Relaxed structures: Fm-3m InTe(110) on P42/mnm ZnF2(110)

3 cells of InTe(110) on 4 of ZnF2(110), with [001] along [001]; the film is strained by +1.1% and +0.8% in the plane and −0.7% along its normal. The learned potential PET-MAD placed the film on the substrate, for up to three pairs of terminations. DFT then relaxed up to 6 Å on each side of the interface, with the rest of the substrate held and the rest of the film rigid, and the same atoms of each slab alone.

The interface (96 F, 18 In, 18 Te and 48 Zn atoms), relaxed in r2SCAN+rVV10:
180
Lattice="6.264 0 0 0 13.2454 0 0 0 46.08" pbc="T T F"
F 0.002 -0.001 7.013
F 3.134 -0.001 7.013
F 0.002 6.622 7.013
F 3.134 6.622 7.013
Zn 1.568 0.003 8.15
Zn 4.7 0.003 8.15
Zn 1.568 6.626 8.15
Zn 4.7 6.626 8.15
F 1.57 2.089 8.169
F 4.702 2.089 8.169
F 1.568 4.542 8.181
F 4.7 4.542 8.181
F 1.57 8.712 8.169
F 4.702 8.712 8.169
F 1.568 11.164 8.181
F 4.7 11.164 8.181
Zn 0.004 3.315 8.384
Zn 3.136 3.315 8.384
Zn 0.004 9.938 8.384
Zn 3.136 9.938 8.384
F 0 0.009 9.584
F 3.132 0.009 9.584
F 0 6.632 9.584
F 3.132 6.632 9.584
F 0.001 3.308 10.348
F 3.133 3.308 10.348
F 0.001 9.93 10.348
F 3.133 9.93 10.348
Zn 0.001 0 11.581
Zn 3.133 0 11.581
F 1.568 1.308 11.629
F 4.7 1.308 11.629
F 1.568 5.313 11.626
F 4.7 5.313 11.626
Zn 0.001 6.622 11.581
Zn 3.133 6.622 11.581
F 1.568 7.931 11.629
F 4.7 7.931 11.629
F 1.568 11.936 11.626
F 4.7 11.936 11.626
Zn 1.567 3.31 11.662
Zn 4.699 3.31 11.662
Zn 1.567 9.933 11.662
Zn 4.699 9.933 11.662
F 0 3.311 12.928
F 3.132 3.311 12.928
F 0 9.934 12.928
F 3.132 9.934 12.928
F 0 0 13.627
F 3.132 0 13.627
F 0 6.623 13.627
F 3.132 6.623 13.627
Zn 1.566 0 14.933
Zn 4.698 0 14.933
F 1.566 2.005 14.933
F 4.698 2.005 14.933
Zn 0 3.311 14.933
Zn 3.132 3.311 14.933
F 1.566 4.617 14.933
F 4.698 4.617 14.933
Zn 1.566 6.623 14.933
Zn 4.698 6.623 14.933
F 1.566 8.628 14.933
F 4.698 8.628 14.933
Zn 0 9.934 14.933
Zn 3.132 9.934 14.933
F 1.566 11.24 14.933
F 4.698 11.24 14.933
F 0 0 16.239
F 3.132 0 16.239
F 0 6.623 16.239
F 3.132 6.623 16.239
F 0 3.311 16.939
F 3.132 3.311 16.939
F 0 9.934 16.939
F 3.132 9.934 16.939
Zn 0 0 18.245
Zn 3.132 0 18.245
F 1.566 1.306 18.245
F 4.698 1.306 18.245
Zn 1.566 3.311 18.245
Zn 4.698 3.311 18.245
F 1.566 5.317 18.245
F 4.698 5.317 18.245
Zn 0 6.623 18.245
Zn 3.132 6.623 18.245
F 1.566 7.929 18.245
F 4.698 7.929 18.245
Zn 1.566 9.934 18.245
Zn 4.698 9.934 18.245
F 1.566 11.94 18.245
F 4.698 11.94 18.245
F 0 3.311 19.551
F 3.132 3.311 19.551
F 0 9.934 19.551
F 3.132 9.934 19.551
F 0 0 20.25
F 3.132 0 20.25
F 0 6.623 20.25
F 3.132 6.623 20.25
Zn 0 3.32 21.542
F 1.578 4.638 21.522
F 4.686 4.639 21.522
Zn 1.562 6.623 21.526
Zn 4.702 6.623 21.526
F 1.578 8.607 21.522
F 4.687 8.607 21.522
Zn 0 9.925 21.542
Zn 1.562 0 21.583
Zn 4.702 0 21.583
F 1.568 2.027 21.576
F 4.696 2.026 21.576
Zn 3.132 3.312 21.555
Zn 3.132 9.933 21.556
F 1.568 11.219 21.576
F 4.697 11.219 21.576
F 3.132 0 22.836
F 0 0 22.858
F 0 6.623 22.892
F 3.132 6.623 22.863
F 0 3.51 23.509
F 0 9.733 23.508
F 3.132 3.453 23.57
F 3.132 9.791 23.571
F 1.58 1.287 24.709
F 4.684 1.286 24.708
F 1.581 11.958 24.709
F 4.684 11.959 24.708
Zn 1.557 3.278 24.847
Zn 4.708 3.277 24.847
Zn 3.132 6.622 24.81
Zn 1.557 9.966 24.848
Zn 4.708 9.967 24.847
Zn 3.132 0 24.9
Zn 0 6.623 24.868
Zn 0.001 -0.001 24.95
F 1.575 5.367 25.052
F 4.689 5.366 25.052
F 1.575 7.877 25.052
F 4.689 7.878 25.052
F 0 3.014 25.986
F 0 10.229 25.988
F 3.132 3.272 26.162
F 3.132 9.973 26.162
In 3.133 0.001 27.676
Te 0.001 -0.001 27.767
In 3.134 4.502 28.141
In 3.134 8.745 28.142
Te 0.002 4.688 28.196
Te 0.002 8.557 28.196
In 0.002 2.174 29.823
In 0.002 11.07 29.824
Te 3.134 2.129 29.958
Te 3.134 11.118 29.958
In 0.002 6.623 30.289
Te 3.134 6.623 30.442
Te 0.002 0.001 32.104
In 3.134 0.003 32.321
Te 0.003 4.371 32.287
Te 0.003 8.877 32.287
In 3.134 4.385 32.427
In 3.134 8.867 32.425
In 6.263 2.207 34.389
In 6.263 6.623 34.389
In 6.263 11.038 34.389
Te 3.135 2.212 34.472
Te 3.135 6.627 34.472
Te 3.135 11.042 34.472
Te 0.005 0.006 36.509
Te 0.005 4.421 36.509
Te 0.005 8.836 36.509
In 3.138 0.004 36.829
In 3.138 4.419 36.829
In 3.138 8.835 36.829
In 0.004 2.212 38.642
In 0.004 6.627 38.642
In 0.004 11.042 38.642
Te 3.135 2.212 38.837
Te 3.135 6.627 38.837
Te 3.135 11.042 38.837

The strained slab of Fm-3m InTe(110) alone (18 In and 18 Te atoms), relaxed in r2SCAN+rVV10:
36
Lattice="6.264 0 0 0 13.2454 0 0 0 24" pbc="T T F"
Te 0 -0.001 6.601
Te 0 4.415 6.6
Te 0 8.829 6.6
In 3.133 0.001 6.766
In 3.132 4.416 6.766
In 3.132 8.831 6.766
In 0 2.207 8.591
In 0 6.621 8.591
In 0.001 11.036 8.591
Te 3.133 2.209 8.857
Te 3.133 6.624 8.857
Te 3.133 11.039 8.857
Te 0.002 0 10.894
Te 0.002 4.415 10.894
Te 0.002 8.83 10.894
In 3.132 0.002 11.051
In 3.133 4.417 11.051
In 3.133 8.832 11.052
In 0 2.206 13.032
In 0 6.621 13.032
In 0 11.036 13.032
Te 3.135 2.21 13.116
Te 3.135 6.625 13.116
Te 3.135 11.04 13.116
Te 0.006 0.004 15.152
Te 0.006 4.419 15.152
Te 0.006 8.834 15.152
In 3.139 0.003 15.473
In 3.139 4.418 15.473
In 3.139 8.833 15.473
In 0.005 2.21 17.285
In 0.005 6.625 17.285
In 0.005 11.041 17.285
Te 3.136 2.21 17.481
Te 3.136 6.625 17.481
Te 3.136 11.04 17.481
